Relaxed point defects in SnSi2O5 (Pnna)

Each is one defect in a periodic cell, named by the atoms that it adds and removes. Nearby atoms may have rearranged, and its site needn't be the most stable one. Unless it was free, the lattice is the bulk crystal's, which may come from another functional.

N in place of one O atom (NO79Si32Sn16, charge -1), loosely relaxed in r2SCAN:
128
Lattice="0 0 -10.6899 10.6208 0 -5.3449 0 -15.6343 0" pbc="T T T"
O 10.355 -5.697 -15.778
O 10.066 -14.167 -15.383
Si 8.871 -5.418 -15.152
Si 9.702 -10.153 -15.138
O 8.768 -3.857 -14.798
O 9.844 -11.616 -14.511
Si 9.711 -13.186 -14.162
Si 8.904 -2.351 -14.242
O 9.939 -8.977 -14.054
O 8.578 -6.427 -13.927
O 8.191 -13.448 -13.63
O 10.363 -2.217 -13.55
O 5.552 -13.483 -13.109
O 7.706 -2.172 -13.138
O 7.317 -9.122 -12.748
O 5.937 -6.529 -12.74
Si 7.04 -13.269 -12.479
Si 6.221 -2.375 -12.501
Sn 9.289 -7.773 -12.367
Sn 3.973 -7.783 -12.347
O 7.15 -11.733 -12.009
O 6.134 -3.91 -12.02
Sn 3.936 -0.021 -11.726
Sn 9.309 -0.009 -11.686
Si 1.752 -10.195 -11.561
Si 7.049 -10.196 -11.573
Si 6.219 -5.445 -11.573
O 2.022 -14.343 -11.316
O 7.351 -14.348 -11.324
O 5.929 -1.288 -11.348
O 5.568 -9.965 -10.925
O 7.698 -5.699 -10.928
O 2.381 -5.649 -10.938
O 8.229 -9.968 -10.452
O 5.037 -5.647 -10.452
O 2.919 -9.966 -10.436
O 10.355 -5.679 -10.448
O 4.733 -14.312 -10.203
O 8.583 -1.341 -10.12
O 9.974 -14.391 -10.041
O 3.338 -1.162 -9.982
Si 4.399 -10.215 -9.793
Si 9.715 -10.214 -9.822
Si 8.87 -5.467 -9.799
Si 3.554 -5.393 -9.815
Sn 6.6 -15.616 -9.718
Sn 1.508 -15.335 -9.436
O 9.818 -11.757 -9.401
O 3.438 -3.835 -9.438
O 4.518 -11.744 -9.349
O 8.73 -3.939 -9.348
Si 4.327 -13.318 -8.963
Sn 6.627 -7.853 -9.03
Sn 1.333 -7.806 -9.028
Si 9.699 -13.285 -8.901
Si 8.868 -2.385 -8.93
Si 3.579 -2.323 -8.891
O 4.666 -9.113 -8.635
O 9.992 -9.149 -8.637
O 8.615 -6.559 -8.637
O 3.295 -6.444 -8.616
N 2.782 -13.665 -8.413
O 8.212 -13.476 -8.275
O 5.073 -2.179 -8.257
O 10.373 -2.185 -8.342
O 5.548 -13.543 -7.845
O 7.729 -2.16 -7.773
O 2.418 -2.157 -7.747
O 0.17 -13.444 -7.607
O 1.994 -9.124 -7.416
O 7.318 -9.148 -7.421
O 5.963 -6.562 -7.403
O 0.623 -6.511 -7.414
Si 7.013 -13.304 -7.166
Si 1.754 -13.283 -7.139
Si 0.935 -2.373 -7.105
Si 6.246 -2.386 -7.129
Sn 9.281 -7.855 -7.016
Sn 3.977 -7.804 -7.032
O 7.084 -11.754 -6.712
O 1.923 -11.743 -6.654
O 6.128 -3.944 -6.714
O 0.853 -3.91 -6.626
Sn 3.951 -15.533 -6.357
Sn 9.536 -0.018 -6.253
Si 1.755 -10.207 -6.24
Si 7.037 -10.224 -6.248
Si 0.916 -5.456 -6.224
Si 6.231 -5.469 -6.243
O 7.296 -14.351 -5.986
O 2.012 -14.345 -5.915
O 5.987 -1.356 -5.931
O 0.66 -1.291 -5.941
O 0.264 -9.985 -5.605
O 5.572 -9.954 -5.576
O 2.395 -5.738 -5.594
O 7.71 -5.692 -5.591
O 8.228 -10.032 -5.134
O 2.916 -9.94 -5.102
O 5.056 -5.705 -5.116
O 4.665 -14.243 -4.766
O 3.293 -1.24 -4.698
O 8.673 -1.213 -4.67
Si 3.569 -5.451 -4.482
Sn 6.67 -15.633 -4.408
Si 4.397 -10.152 -4.449
Sn 1.341 -0.011 -4.304
O 3.466 -3.888 -4.149
O 4.511 -11.664 -3.931
Sn 1.326 -7.85 -3.665
Sn 6.641 -7.82 -3.669
Si 4.396 -13.227 -3.553
Si 3.569 -2.379 -3.593
O 4.664 -9.037 -3.308
O 3.289 -6.472 -3.264
O 2.91 -13.462 -2.92
O 5.051 -2.213 -2.941
O 2.397 -2.269 -2.457
O 0.26 -13.446 -2.428
O 2.02 -9.127 -2.051
O 0.633 -6.597 -2.028
Si 1.745 -13.258 -1.784
Si 0.894 -2.425 -1.832
O 0.726 -3.978 -1.42
O 1.872 -11.725 -1.324
Si 0.89 -5.477 -0.893
O 0.65 -1.375 -0.658
O 0.265 -9.985 -0.228

N in place of one O atom (NO79Si32Sn16, charge +1), loosely relaxed in r2SCAN:
128
Lattice="0 0 -10.6899 10.6208 0 -5.3449 0 -15.6343 0" pbc="T T T"
O 10.353 -5.694 -15.796
Si 9.719 -10.281 -15.169
O 10.357 -14.513 -15.138
Si 8.883 -5.448 -15.135
O 9.899 -11.845 -14.748
O 8.827 -3.908 -14.658
Si 8.895 -2.361 -14.245
Si 9.778 -13.316 -14.126
O 9.946 -9.198 -13.993
O 8.619 -6.53 -13.966
O 8.228 -13.585 -13.705
O 10.366 -2.05 -13.601
O 5.56 -13.513 -13.145
O 7.708 -2.127 -13.133
O 7.239 -9.102 -12.708
O 5.972 -6.474 -12.709
Si 7.082 -13.29 -12.544
Si 6.232 -2.359 -12.487
Sn 9.286 -7.863 -12.37
Sn 3.994 -7.787 -12.333
O 7.245 -11.744 -12.156
O 6.123 -3.869 -11.999
Sn 4.245 -15.519 -11.912
Si 7.053 -10.244 -11.583
Sn 9.305 -0.05 -11.637
Si 6.222 -5.404 -11.529
O 7.321 -14.35 -11.353
O 2.146 -14.152 -11.45
O 5.935 -1.242 -11.337
O 2.386 -5.654 -10.961
O 5.595 -10.183 -10.853
O 7.693 -5.579 -10.853
O 2.932 -9.986 -10.486
O 8.262 -10.011 -10.504
O 10.341 -5.658 -10.46
O 5.026 -5.575 -10.42
O 4.733 -14.326 -10.213
O 9.936 -14.402 -10.009
O 8.63 -1.358 -10.014
Sn 1.682 -15.256 -9.867
Si 9.747 -10.233 -9.861
O 3.184 -1.04 -9.938
Si 4.369 -10.273 -9.763
Si 3.527 -5.355 -9.816
Sn 6.681 -15.611 -9.663
Si 8.891 -5.445 -9.746
O 3.353 -3.768 -9.475
O 9.777 -11.758 -9.353
O 4.298 -11.803 -9.238
O 8.882 -3.936 -9.17
Si 4.262 -13.394 -8.965
Sn 6.63 -7.868 -9.03
Sn 1.317 -7.842 -9.016
Si 9.655 -13.279 -8.888
Si 3.493 -2.279 -8.886
Si 8.899 -2.378 -8.79
O 10.029 -9.133 -8.713
O 4.662 -9.152 -8.63
O 8.597 -6.58 -8.635
O 3.269 -6.405 -8.617
N 2.628 -13.903 -8.535
O 8.164 -13.499 -8.253
O 5.006 -2.12 -8.291
O 10.321 -2.042 -8.019
O 5.461 -13.609 -7.818
O 2.347 -2.073 -7.742
O 7.67 -2.114 -7.734
O 0.124 -13.443 -7.488
O 2.019 -9.189 -7.454
O 7.39 -9.166 -7.444
O 0.647 -6.579 -7.377
O 5.967 -6.616 -7.356
Si 6.945 -13.311 -7.156
Si 6.172 -2.405 -7.151
Si 1.726 -13.367 -7.142
Sn 9.327 -7.87 -7.062
Si 0.872 -2.376 -7.107
Sn 3.953 -7.794 -7.038
O 2.056 -11.822 -6.799
O 6.075 -3.973 -6.821
O 0.762 -3.937 -6.766
O 6.979 -11.765 -6.726
Si 1.804 -10.293 -6.297
Si 7.047 -10.222 -6.267
Sn 3.935 -0.026 -6.333
Sn 9.341 -0.011 -6.268
Si 0.893 -5.458 -6.241
Si 6.214 -5.471 -6.241
O 7.297 -14.374 -5.978
O 2.018 -14.389 -5.913
O 0.615 -1.353 -5.884
O 5.888 -1.394 -5.929
O 0.313 -10.14 -5.648
O 5.594 -9.863 -5.612
O 2.371 -5.62 -5.568
O 7.692 -5.621 -5.564
O 8.241 -10.115 -5.146
O 2.94 -10.033 -5.14
O 5.031 -5.617 -5.112
O 4.711 -14.312 -4.795
O 8.608 -1.316 -4.758
O 3.256 -1.266 -4.651
Si 4.429 -10.15 -4.492
Si 3.554 -5.421 -4.448
Sn 6.581 -0.047 -4.386
Sn 1.321 -0.014 -4.289
O 4.658 -11.684 -4.047
O 3.413 -3.893 -3.959
Si 4.443 -13.214 -3.65
Sn 1.349 -7.744 -3.693
Sn 6.622 -7.795 -3.642
Si 3.539 -2.364 -3.505
O 4.629 -9.078 -3.306
O 3.309 -6.506 -3.278
O 2.921 -13.407 -3.082
O 5.039 -2.142 -2.9
O 0.25 -13.447 -2.433
O 2.406 -2.119 -2.332
O 0.615 -6.33 -2.146
Si 1.77 -13.124 -1.957
O 1.974 -8.927 -1.984
O 1.902 -11.583 -1.569
Si 0.951 -2.264 -1.619
O 0.793 -3.767 -1.09
Si 1.751 -10.118 -0.918
Si 0.893 -5.375 -0.878
O 0.771 -1.078 -0.476
O 0.271 -10.034 -0.252

N in place of one O atom (NO79Si32Sn16, atomic moments summing to 0.8 μB), loosely relaxed in r2SCAN:
128
Lattice="0 0 -10.6899 10.6208 0 -5.3449 0 -15.6343 0" pbc="T T T"
O 10.354 -5.709 -15.786
O 10.181 -14.359 -15.293
Si 9.707 -10.213 -15.151
Si 8.879 -5.448 -15.138
O 9.849 -11.74 -14.657
O 8.809 -3.905 -14.69
Si 9.73 -13.264 -14.163
Si 8.895 -2.363 -14.248
O 9.953 -9.102 -14.004
O 8.598 -6.512 -13.957
O 8.201 -13.526 -13.673
O 10.366 -2.106 -13.598
O 5.558 -13.495 -13.128
O 7.71 -2.154 -13.132
O 7.282 -9.086 -12.712
O 5.948 -6.478 -12.741
Si 7.059 -13.271 -12.514
Si 6.229 -2.359 -12.486
Sn 9.291 -7.829 -12.355
Sn 3.985 -7.807 -12.344
O 7.201 -11.722 -12.112
O 6.117 -3.875 -11.987
Sn 4.088 -15.606 -11.795
Sn 9.307 -0.03 -11.665
Si 7.055 -10.213 -11.576
Si 6.217 -5.418 -11.555
O 2.086 -14.25 -11.35
O 7.348 -14.323 -11.328
O 5.942 -1.251 -11.339
O 2.387 -5.666 -10.954
O 5.584 -10.076 -10.885
O 7.697 -5.637 -10.905
O 2.926 -9.987 -10.463
O 8.248 -10.004 -10.471
O 10.349 -5.649 -10.467
O 5.036 -5.622 -10.434
O 4.755 -14.313 -10.194
O 8.622 -1.354 -10.07
O 9.954 -14.399 -10.02
O 3.274 -1.098 -10
Si 4.385 -10.239 -9.773
Si 9.734 -10.23 -9.832
Si 8.879 -5.455 -9.784
Si 3.543 -5.376 -9.821
Sn 6.655 -15.589 -9.69
Sn 1.579 -15.306 -9.662
O 3.401 -3.798 -9.484
O 9.818 -11.763 -9.363
O 4.422 -11.763 -9.267
O 8.8 -3.94 -9.256
Si 4.308 -13.351 -8.952
Sn 6.628 -7.856 -9.035
Sn 1.326 -7.827 -9.018
Si 9.683 -13.288 -8.884
Si 8.887 -2.383 -8.859
Si 3.544 -2.296 -8.919
O 10.009 -9.147 -8.666
O 8.608 -6.575 -8.654
O 4.657 -9.114 -8.639
O 3.28 -6.413 -8.612
N 2.717 -13.768 -8.475
O 8.192 -13.479 -8.254
O 5.041 -2.145 -8.293
O 10.352 -2.126 -8.169
O 5.511 -13.572 -7.811
O 2.382 -2.105 -7.783
O 7.696 -2.135 -7.76
O 0.149 -13.465 -7.577
O 2.011 -9.156 -7.43
O 7.352 -9.153 -7.433
O 5.97 -6.585 -7.381
O 0.638 -6.548 -7.397
Si 6.205 -2.389 -7.151
Si 1.735 -13.329 -7.145
Si 6.987 -13.301 -7.144
Si 0.908 -2.365 -7.132
Sn 9.302 -7.857 -7.047
Sn 3.963 -7.793 -7.033
O 6.097 -3.951 -6.771
O 1.975 -11.781 -6.732
O 7.048 -11.755 -6.697
O 0.808 -3.92 -6.735
Sn 3.938 -15.615 -6.349
Si 1.777 -10.25 -6.265
Si 7.041 -10.213 -6.252
Sn 9.406 -0.023 -6.283
Si 6.222 -5.463 -6.245
Si 0.906 -5.447 -6.245
O 7.308 -14.353 -5.962
O 2.01 -14.361 -5.911
O 5.926 -1.362 -5.946
O 0.648 -1.32 -5.931
O 0.286 -10.059 -5.623
O 5.576 -9.907 -5.596
O 2.38 -5.657 -5.579
O 7.699 -5.647 -5.574
O 2.923 -9.986 -5.116
O 8.23 -10.04 -5.131
O 5.04 -5.654 -5.12
O 4.682 -14.318 -4.763
O 3.27 -1.285 -4.682
O 8.62 -1.298 -4.739
Si 4.41 -10.169 -4.471
Si 3.562 -5.444 -4.46
Sn 6.62 -0.029 -4.391
Sn 1.331 -0.02 -4.303
O 4.572 -11.705 -4.024
O 3.443 -3.912 -3.999
Sn 1.332 -7.783 -3.684
Sn 6.63 -7.797 -3.655
Si 4.415 -13.243 -3.596
Si 3.553 -2.379 -3.534
O 4.65 -9.099 -3.288
O 3.302 -6.529 -3.292
O 2.916 -13.451 -2.979
O 5.048 -2.168 -2.914
O 0.254 -13.472 -2.414
O 2.406 -2.181 -2.376
O 0.619 -6.429 -2.106
O 1.993 -9.015 -2.011
Si 1.758 -13.204 -1.851
Si 0.925 -2.321 -1.704
O 1.873 -11.658 -1.451
O 0.768 -3.839 -1.195
Si 1.747 -10.156 -0.894
Si 0.892 -5.414 -0.88
O 0.715 -1.178 -0.569
O 0.266 -10.002 -0.236
